Relaxed surfaces of SeMg5S4 (R-3m)

Miller indices refer to the conventional cell with roughly a = 3.7 Å, c = 46.4 Å. A slab's termination, or an adsorbate's site, needn't be the most stable one. Unless it was free, the lattice is the bulk crystal's, which may come from another functional.

A (0 1 -1 14) slab (25 Mg, 20 S and 5 Se atoms), relaxed in r2SCAN+rVV10:
50
Lattice="3.6774 0 0 0 21.4378 0 0 0 24.7962" pbc="T T F"
S 0 8.706 7.215
Mg 1.839 10.387 7.449
Se 0 12.643 7.468
S 0 21.426 7.631
Mg 0 6.232 7.944
Mg 1.839 1.64 7.962
Mg 1.839 14.475 8.04
S 0 3.71 8.072
S 0 16.459 8.275
Mg 0 18.978 8.251
S 1.839 6.627 9.542
Mg 0 8.582 9.747
Mg 1.839 4.027 9.943
S 1.839 19.29 9.867
Se 1.839 10.466 10.066
Mg 0 12.361 10.155
Mg 1.839 16.7 10.185
Mg 0 21.227 10.167
S 1.839 1.539 10.54
S 1.839 14.163 10.595
S 0 4.423 11.836
Mg 1.839 6.225 12.117
S 0 17.065 12.059
Mg 0 1.919 12.352
Se 0 8.191 12.398
Mg 0 14.463 12.444
Mg 1.839 18.91 12.398
Mg 1.839 10.156 12.679
S 0 20.754 12.738
S 0 11.959 12.96
S 1.839 2.219 14.201
S 1.839 14.842 14.257
Mg 0 4.021 14.641
Mg 0 16.592 14.629
Mg 1.839 21.12 14.612
Se 1.839 5.915 14.73
Mg 1.839 12.355 14.854
S 1.839 18.53 14.929
Mg 0 7.8 15.049
S 1.839 9.754 15.255
Mg 0 18.842 16.545
S 0 21.361 16.522
S 0 12.671 16.724
Mg 1.839 1.906 16.756
Mg 1.839 14.742 16.834
Mg 0 10.149 16.852
S 0 16.393 17.165
Se 0 3.738 17.328
Mg 1.839 5.995 17.347
S 0 7.676 17.581

A (0 1 -1 11) slab (50 Mg, 40 S and 10 Se atoms), relaxed in r2SCAN+rVV10 with the first 38 atoms held:
100
Lattice="7.3547 0 0 1.8387 19.3665 0 0 0 27.0233" pbc="T T F"
S 3.677 14.709 11.469
S 7.355 14.709 11.469
Mg 1.839 16.568 11.543
Mg 5.516 16.568 11.543
S 3.677 18.427 11.618
S 7.355 18.427 11.618
Mg 3.677 12.21 12.241
Mg 7.355 12.21 12.241
S 3.677 2.138 12.613
S 7.355 2.138 12.613
Mg 1.839 4.002 12.691
Mg 5.516 4.002 12.691
Se 3.677 5.925 12.814
Se 7.355 5.925 12.814
Mg 1.839 7.848 12.936
Mg 5.516 7.848 12.936
S 3.677 9.711 13.014
S 7.355 9.711 13.014
Mg 1.839 19.006 13.386
Mg 5.516 19.006 13.386
S 1.839 12.789 14.01
S 5.516 12.789 14.01
Mg 3.677 14.648 14.084
Mg 7.355 14.648 14.084
S 1.839 16.507 14.158
S 5.516 16.507 14.158
Mg 1.839 10.29 14.782
Mg 5.516 10.29 14.782
S 1.839 0.218 15.154
S 5.516 0.218 15.154
Mg 3.677 2.082 15.232
Mg 7.355 2.082 15.232
Se 1.839 4.004 15.354
Se 5.516 4.004 15.354
Mg 3.677 5.927 15.477
Mg 7.355 5.927 15.477
S 1.839 7.791 15.555
S 5.516 7.791 15.555
Se 3.678 9.581 7.48
Se 7.355 9.753 7.514
S 3.678 5.835 7.608
S 7.355 5.871 7.605
Mg 1.844 7.572 7.685
Mg 5.511 7.572 7.685
Mg 7.355 15.723 7.79
Mg 1.93 11.534 7.887
Mg 5.425 11.534 7.887
S 3.677 13.357 7.875
S 7.355 13.416 7.939
Mg 3.676 3.55 8.579
Mg 7.356 3.562 8.574
S 1.835 16.796 8.844
S 5.52 16.795 8.844
S 3.674 1.065 8.981
S 7.358 1.07 8.977
Mg 3.677 18.497 9.046
Mg 7.355 18.544 9.149
Mg 1.961 14.004 9.63
Mg 5.392 14.005 9.629
S 1.837 4.064 10.139
S 5.518 4.063 10.137
Mg 3.677 6.045 10.133
Mg 7.356 6.046 10.14
Mg 7.355 9.808 10.245
Se 1.834 7.898 10.301
Se 5.521 7.897 10.302
Mg 3.678 9.781 10.282
S 1.845 11.594 10.488
S 5.51 11.596 10.487
Mg 1.837 1.556 10.834
Mg 5.518 1.576 10.854
Mg 3.669 17.105 15.917
Mg 7.363 17.104 15.917
S 3.682 10.921 16.448
S 7.35 10.924 16.448
Mg 1.839 12.668 16.607
Mg 5.515 12.706 16.607
S 3.67 14.635 16.62
S 7.361 14.635 16.62
Mg 3.81 8.545 17.416
Mg 7.223 8.549 17.414
Mg 1.834 0.129 17.741
Mg 5.52 0.124 17.735
S 1.839 17.595 17.796
S 5.515 17.63 17.779
Mg 1.84 3.904 17.893
Mg 5.514 3.968 17.99
Se 3.685 1.968 18.105
Se 7.348 1.966 18.106
S 3.675 5.699 18.167
S 7.357 5.695 18.167
Mg 1.838 15.108 18.21
Mg 5.515 15.188 18.17
S 1.839 9.138 19.034
Mg 3.771 11.188 19.003
Mg 7.261 11.19 19.003
S 5.517 9.324 19.12
S 1.839 12.797 19.135
S 5.515 12.963 19.15
Mg 1.837 6.816 19.174

A (1 1 -2 30) slab (45 Mg, 36 S and 9 Se atoms), relaxed in r2SCAN+rVV10:
90
Lattice="6.3694 0 0 2.1231 24.0162 0 0 0 23.8793" pbc="T T F"
Se 7.333 21.521 6.85
S 5.529 16.458 7.108
S 0.819 2.269 7.158
S 5.479 6.972 7.269
S 7.237 11.657 7.256
Mg 6.3 18.893 7.272
Mg 8.26 23.922 7.326
Mg 6.449 4.609 7.492
Mg 6.262 9.296 7.547
Mg 6.469 14.009 7.464
Se 4.186 19.907 8.117
Mg 3.452 17.158 8.299
S 4.125 0.808 8.38
Mg 2.873 2.969 8.44
S 2.181 5.489 8.444
S 2.188 14.94 8.364
Mg 5.383 22.319 8.354
S 4.174 10.196 8.493
Mg 2.911 12.374 8.519
Mg 3.434 7.683 8.55
Mg 2.08 21.011 9.259
Se 7.587 18.484 9.413
S 3.19 23.34 9.406
Mg 6.255 1.796 9.534
Mg 6.451 16.082 9.494
S 5.233 4.135 9.611
S 5.22 13.598 9.581
Mg 6.437 6.532 9.66
S 1.134 8.854 9.676
Mg 6.284 11.254 9.666
Mg 5.272 19.542 10.577
Mg 3.18 0.3 10.691
Mg 3.143 14.575 10.71
Se 4.296 17.062 10.744
S 6.374 21.909 10.655
S 2.068 2.676 10.786
Mg 3.153 5.052 10.781
S 4.289 7.445 10.906
Mg 3.221 9.822 10.856
S 2.071 12.191 10.892
S 3.198 20.515 11.82
Mg 2.106 22.85 11.822
S 5.293 1.247 11.877
Mg 6.369 3.647 11.94
Se 7.431 15.655 11.94
Mg 2.169 18.12 11.907
S 1.076 6.047 12.002
Mg 6.324 13.19 11.972
Mg 6.387 8.461 12.058
S 5.295 10.795 12.06
S 6.421 19.119 12.988
Mg 5.271 21.488 13.023
S 4.204 23.866 12.974
Mg 3.216 2.243 13.098
S 4.302 4.618 13.093
Se 4.196 14.248 13.135
Mg 3.189 6.995 13.188
S 2.119 9.402 13.225
Mg 5.35 16.736 13.17
Mg 3.221 11.768 13.302
Mg 6.302 0.762 14.22
Mg 2.209 20.056 14.213
S 7.358 22.457 14.204
S 1.136 3.16 14.268
Mg 6.484 5.498 14.345
S 3.272 17.712 14.298
Mg 2.042 15.229 14.385
S 5.302 7.97 14.474
Se 7.275 12.827 14.466
Mg 6.412 10.3 14.62
Mg 5.059 23.627 15.329
S 4.188 1.806 15.435
Mg 3.496 4.326 15.439
Mg 5.582 18.937 15.36
S 4.319 21.114 15.386
S 2.245 6.486 15.499
Mg 3.109 8.992 15.525
S 6.304 16.371 15.516
Mg 5.041 14.153 15.58
Se 4.306 11.404 15.763
Mg 2.231 22.014 16.333
Mg 6.29 2.685 16.387
Mg 2.024 17.301 16.416
S 0.891 0.323 16.611
Mg 6.602 7.389 16.554
Mg 2.193 12.418 16.607
S 7.625 19.653 16.623
S 5.55 5.026 16.721
S 2.964 14.852 16.772
Se 1.16 9.79 17.029

A (01-12) slab (20 Mg, 16 S and 4 Se atoms), relaxed in r2SCAN+rVV10:
40
Lattice="3.6774 0 0 0 15.5952 0 0 0 27.1365" pbc="T T F"
S 0 2.51 7.234
Mg 1.839 0.927 7.94
S 0 8.553 8.118
Mg 1.839 3.7 8.489
Se 0 14.659 8.573
Mg 1.839 7.029 8.962
Mg 1.839 9.8 9.317
S 0 5.257 9.589
Mg 1.839 13.157 9.701
S 0 11.397 10.344
S 1.839 2.037 10.403
Mg 0 0.364 10.993
S 1.839 8.144 11.276
Mg 0 3.421 11.581
Mg 0 6.474 11.998
Se 1.839 14.316 12.006
Mg 0 9.517 12.446
S 1.839 4.833 12.787
Mg 0 12.535 12.774
S 0 1.644 13.529
S 1.839 10.916 13.608
S 0 7.727 14.35
Mg 1.839 0.025 14.363
Mg 1.839 3.043 14.691
Mg 1.839 6.086 15.138
Se 0 13.84 15.131
Mg 1.839 9.139 15.556
S 0 4.416 15.861
Mg 1.839 12.196 16.144
S 0 10.523 16.733
S 1.839 1.163 16.793
Mg 0 14.999 17.436
S 1.839 7.304 17.548
Mg 0 2.76 17.82
Mg 0 5.531 18.175
Mg 0 8.861 18.648
Se 1.839 13.496 18.563
S 1.839 4.007 19.019
Mg 0 11.634 19.197
S 1.839 10.05 19.903

A (01-18) slab (40 Mg, 32 S and 8 Se atoms), relaxed in r2SCAN+rVV10:
80
Lattice="7.3547 0 0 0 17.6302 0 0 0 25.6368" pbc="T T F"
Mg 7.329 17.393 7.812
Mg 5.513 6.671 7.998
S 3.672 15.156 8.238
Se 3.668 11.438 8.346
S 7.336 15.126 8.259
S 1.835 4.393 8.445
Se 7.353 11.545 8.365
S 5.516 4.399 8.464
Mg 1.92 13.4 8.524
Mg 5.421 13.398 8.512
S 1.84 0.824 8.793
S 5.521 0.936 8.773
Mg 3.595 2.617 8.762
Mg 1.824 9.601 8.811
Mg 0.083 2.676 8.908
S 3.674 7.842 8.891
S 7.348 7.859 8.895
Mg 5.526 9.687 8.962
Mg 1.965 16.041 9.891
Mg 5.373 16.042 9.885
Mg 0.14 5.329 10.09
Mg 3.547 5.276 10.073
Mg 0.009 11.878 11.101
S 1.842 13.69 11.074
S 5.502 13.69 11.078
Mg 3.661 11.862 11.16
S 3.676 2.954 11.295
Mg 5.538 1.125 11.428
S 0.009 2.994 11.365
Se 1.833 9.956 11.404
Mg 1.819 1.109 11.478
Mg 3.706 8.004 11.499
Se 5.518 10.006 11.497
Mg 7.333 8.02 11.565
S 3.68 16.932 11.602
S 7.347 16.906 11.554
S 5.527 6.186 11.71
S 1.843 6.213 11.77
Mg 3.689 14.522 12.744
Mg 7.337 14.551 12.689
Mg 1.857 3.834 12.948
Mg 5.504 3.864 12.893
S 3.666 12.199 13.927
S 7.351 12.173 13.867
S 5.514 1.453 14.035
S 1.847 1.48 14.083
Se 3.675 8.38 14.14
Mg 1.861 10.366 14.071
Mg 5.488 10.382 14.138
Se 0.006 8.43 14.233
Mg 0.02 17.277 14.159
Mg 3.655 17.261 14.209
S 1.83 15.392 14.272
S 5.518 15.432 14.342
Mg 1.83 6.508 14.535
Mg 5.532 6.524 14.477
S 3.691 4.696 14.559
S 7.352 4.696 14.562
Mg 1.699 13.057 15.547
Mg 5.646 13.109 15.564
Mg 7.229 2.344 15.746
Mg 3.821 2.343 15.752
Mg 3.667 8.699 16.675
S 1.846 10.526 16.741
S 5.52 10.544 16.746
Mg 1.756 15.709 16.729
Mg 0.015 8.785 16.826
S 7.353 17.562 16.843
Mg 5.598 15.768 16.875
S 3.673 17.45 16.864
Mg 3.772 4.988 17.125
Mg 7.274 4.986 17.112
S 0.004 13.993 17.192
S 3.678 13.987 17.173
Se 1.84 6.841 17.272
Se 5.525 6.948 17.291
S 5.522 3.23 17.399
S 1.857 3.26 17.377
Mg 3.68 11.715 17.639
Mg 1.864 0.993 17.825
